Relaxed structures: F-43m CdTe(110) on R-3m CdCl2(0001)

4 cells of CdTe(110) on 10 of CdCl2(0001), with [001] along [10-10]; the film is strained by +4.0% and +1.9% in the plane and −2.3% along its normal. The learned potential PET-MAD placed the film on the substrate, for up to three pairs of terminations. DFT then relaxed up to 6 Å on each side of the interface, with the rest of the substrate held and the rest of the film rigid, and the same atoms of each slab alone.

The interface (80 Cd, 80 Cl and 40 Te atoms), relaxed in r2SCAN+rVV10:
200
Lattice="0 6.6513 0 -19.2007 0 0 0 0 57.6" pbc="T T F"
Cl -17.284 1.107 6.73
Cl -13.443 1.107 6.73
Cl -9.603 1.107 6.73
Cl -5.763 1.107 6.73
Cl -1.923 1.107 6.73
Cl -15.363 4.432 6.73
Cl -11.523 4.432 6.73
Cl -7.683 4.432 6.73
Cl -3.843 4.432 6.73
Cl -0.003 4.432 6.73
Cd -17.283 3.325 8.174
Cd -13.443 3.325 8.174
Cd -9.602 3.325 8.174
Cd -5.762 3.325 8.174
Cd -1.922 3.325 8.174
Cd -15.363 6.651 8.174
Cd -11.522 6.651 8.174
Cd -7.682 6.651 8.174
Cd -3.842 6.651 8.174
Cd -0.002 6.651 8.174
Cl -15.363 2.217 9.609
Cl -11.523 2.217 9.609
Cl -7.683 2.217 9.609
Cl -3.843 2.217 9.609
Cl -0.003 2.217 9.609
Cl -17.283 5.542 9.609
Cl -13.443 5.542 9.609
Cl -9.603 5.542 9.609
Cl -5.763 5.542 9.609
Cl -1.923 5.542 9.609
Cl -15.361 0 12.571
Cl -11.52 0 12.571
Cl -7.68 0 12.571
Cl -3.84 0 12.571
Cl 0 0 12.571
Cl -17.281 3.326 12.571
Cl -13.441 3.326 12.571
Cl -9.6 3.326 12.571
Cl -5.76 3.326 12.571
Cl -1.92 3.326 12.571
Cd -15.361 2.217 14.01
Cd -11.52 2.217 14.01
Cd -7.68 2.217 14.01
Cd -3.84 2.217 14.01
Cd 0 2.217 14.01
Cd -17.281 5.543 14.01
Cd -13.441 5.543 14.01
Cd -9.6 5.543 14.01
Cd -5.76 5.543 14.01
Cd -1.92 5.543 14.01
Cl -17.281 1.109 15.45
Cl -13.441 1.109 15.45
Cl -9.6 1.109 15.45
Cl -5.76 1.109 15.45
Cl -1.92 1.109 15.45
Cl -15.361 4.434 15.45
Cl -11.52 4.434 15.45
Cl -7.68 4.434 15.45
Cl -3.84 4.434 15.45
Cl 0 4.434 15.45
Cl -15.361 2.217 18.363
Cl -11.52 2.217 18.363
Cl -7.68 2.217 18.363
Cl -3.84 2.217 18.363
Cl 0 2.217 18.363
Cl -17.281 5.543 18.363
Cl -13.441 5.543 18.363
Cl -9.6 5.543 18.363
Cl -5.76 5.543 18.363
Cl -1.92 5.543 18.363
Cd -17.281 1.109 19.802
Cd -13.441 1.109 19.802
Cd -9.6 1.109 19.802
Cd -5.76 1.109 19.802
Cd -1.92 1.109 19.802
Cd -15.361 4.434 19.802
Cd -11.52 4.434 19.802
Cd -7.68 4.434 19.802
Cd -3.84 4.434 19.802
Cd 0 4.434 19.802
Cl -15.361 0 21.242
Cl -11.52 0 21.242
Cl -7.68 0 21.242
Cl -3.84 0 21.242
Cl 0 0 21.242
Cl -17.281 3.326 21.242
Cl -13.441 3.326 21.242
Cl -9.6 3.326 21.242
Cl -5.76 3.326 21.242
Cl -1.92 3.326 21.242
Cl -17.258 1.082 24.205
Cl -13.427 1.096 24.227
Cl -9.6 1.093 24.221
Cl -5.762 1.076 24.193
Cl -1.908 1.069 24.182
Cl -19.192 4.397 24.162
Cl -7.67 4.436 24.181
Cl -3.83 4.385 24.156
Cl -15.353 4.454 24.191
Cl -11.51 4.477 24.199
Cd -17.274 3.308 25.599
Cd -13.431 3.348 25.594
Cd -9.588 3.339 25.595
Cd -5.748 3.293 25.598
Cd -1.91 3.274 25.599
Cd -19.191 6.611 25.614
Cd -3.831 6.603 25.601
Cd -11.51 0.013 25.703
Cd -15.35 6.649 25.681
Cd -7.671 6.637 25.659
Cl -5.726 5.483 27.03
Cl -1.916 5.464 27.004
Cl -19.179 2.18 27.063
Cl -15.336 2.25 27.058
Cl -7.686 2.228 27.058
Cl -3.836 2.167 27.062
Cl -11.512 2.277 27.054
Cl -17.299 5.499 27.05
Cl -13.44 5.541 27.103
Cl -9.57 5.531 27.089
Te -16.145 0.435 30.309
Te -11.361 0.414 30.3
Te -6.568 0.45 30.311
Te -1.753 0.473 30.315
Cd -18.54 1.704 31.004
Cd -13.747 1.686 31.016
Cd -8.974 1.69 31.012
Cd -4.167 1.71 30.999
Cd -16.157 5.508 32.633
Cd -11.354 5.504 32.636
Cd -6.553 5.513 32.629
Cd -1.756 5.521 32.622
Te -18.557 3.925 32.701
Te -13.755 3.916 32.699
Te -8.955 3.918 32.699
Te -4.155 3.926 32.701
Te -16.155 0.56 34.938
Te -11.355 0.56 34.938
Te -6.555 0.56 34.938
Te -1.755 0.56 34.938
Cd -18.556 2.15 34.938
Cd -13.755 2.15 34.938
Cd -8.955 2.15 34.938
Cd -4.155 2.15 34.938
Te -18.556 3.885 37.193
Te -13.755 3.885 37.193
Te -8.955 3.885 37.193
Te -4.155 3.885 37.193
Cd -16.156 5.475 37.193
Cd -11.355 5.475 37.193
Cd -6.555 5.475 37.193
Cd -1.755 5.475 37.193
Te -16.155 0.56 39.448
Te -11.355 0.56 39.448
Te -6.555 0.56 39.448
Te -1.755 0.56 39.448
Cd -18.556 2.15 39.448
Cd -13.755 2.15 39.448
Cd -8.955 2.15 39.448
Cd -4.155 2.15 39.448
Te -18.556 3.885 41.703
Te -13.755 3.885 41.703
Te -8.955 3.885 41.703
Te -4.155 3.885 41.703
Cd -16.156 5.475 41.703
Cd -11.355 5.475 41.703
Cd -6.555 5.475 41.703
Cd -1.755 5.475 41.703
Te -16.155 0.56 43.958
Te -11.355 0.56 43.958
Te -6.555 0.56 43.958
Te -1.755 0.56 43.958
Cd -18.556 2.15 43.958
Cd -13.755 2.15 43.958
Cd -8.955 2.15 43.958
Cd -4.155 2.15 43.958
Te -18.556 3.885 46.213
Te -13.755 3.885 46.213
Te -8.955 3.885 46.213
Te -4.155 3.885 46.213
Cd -16.156 5.475 46.213
Cd -11.355 5.475 46.213
Cd -6.555 5.475 46.213
Cd -1.755 5.475 46.213
Te -16.154 0.592 48.452
Te -11.354 0.592 48.452
Te -6.554 0.592 48.452
Te -1.754 0.592 48.452
Cd -18.552 2.178 48.53
Cd -13.752 2.178 48.53
Cd -8.952 2.178 48.53
Cd -4.152 2.178 48.53
Cd -16.156 4.986 50.108
Cd -11.356 4.986 50.108
Cd -6.556 4.986 50.108
Cd -1.756 4.986 50.108
Te -18.555 3.747 50.866
Te -13.755 3.747 50.866
Te -8.954 3.747 50.866
Te -4.154 3.747 50.866

The strained slab of F-43m CdTe(110) alone (40 Cd and 40 Te atoms), relaxed in r2SCAN+rVV10:
80
Lattice="0 6.6513 0 -19.2007 0 0 0 0 33.6" pbc="T T F"
Te -16.148 0.417 6.513
Te -11.348 0.416 6.513
Te -6.548 0.418 6.511
Te -1.748 0.418 6.512
Cd -18.548 1.658 7.266
Cd -13.748 1.657 7.267
Cd -8.948 1.658 7.267
Cd -4.149 1.658 7.266
Cd -16.15 5.498 8.847
Cd -11.349 5.498 8.848
Cd -6.548 5.499 8.846
Cd -1.749 5.499 8.846
Te -18.551 3.91 8.926
Te -13.751 3.91 8.927
Te -8.95 3.911 8.926
Te -4.15 3.91 8.926
Te -16.152 0.553 11.16
Te -11.352 0.553 11.16
Te -6.552 0.553 11.16
Te -1.752 0.553 11.16
Cd -18.553 2.143 11.16
Cd -13.752 2.143 11.16
Cd -8.952 2.143 11.16
Cd -4.152 2.143 11.16
Te -18.553 3.879 13.415
Te -13.752 3.879 13.415
Te -8.952 3.879 13.415
Te -4.152 3.879 13.415
Cd -16.153 5.469 13.415
Cd -11.352 5.469 13.415
Cd -6.552 5.469 13.415
Cd -1.752 5.469 13.415
Te -16.152 0.553 15.671
Te -11.352 0.553 15.671
Te -6.552 0.553 15.671
Te -1.752 0.553 15.671
Cd -18.553 2.143 15.671
Cd -13.752 2.143 15.671
Cd -8.952 2.143 15.671
Cd -4.152 2.143 15.671
Te -18.553 3.879 17.926
Te -13.752 3.879 17.926
Te -8.952 3.879 17.926
Te -4.152 3.879 17.926
Cd -16.153 5.469 17.926
Cd -11.352 5.469 17.926
Cd -6.552 5.469 17.926
Cd -1.752 5.469 17.926
Te -16.152 0.553 20.181
Te -11.352 0.553 20.181
Te -6.552 0.553 20.181
Te -1.752 0.553 20.181
Cd -18.553 2.143 20.181
Cd -13.752 2.143 20.181
Cd -8.952 2.143 20.181
Cd -4.152 2.143 20.181
Te -18.553 3.879 22.436
Te -13.752 3.879 22.436
Te -8.952 3.879 22.436
Te -4.152 3.879 22.436
Cd -16.153 5.469 22.436
Cd -11.352 5.469 22.436
Cd -6.552 5.469 22.436
Cd -1.752 5.469 22.436
Te -16.151 0.586 24.675
Te -11.351 0.586 24.675
Te -6.551 0.586 24.675
Te -1.751 0.586 24.675
Cd -18.549 2.172 24.753
Cd -13.749 2.172 24.753
Cd -8.949 2.172 24.753
Cd -4.149 2.172 24.753
Cd -16.153 4.979 26.331
Cd -11.353 4.979 26.331
Cd -6.553 4.979 26.331
Cd -1.753 4.979 26.331
Te -18.552 3.741 27.089
Te -13.752 3.741 27.089
Te -8.951 3.741 27.089
Te -4.151 3.741 27.089
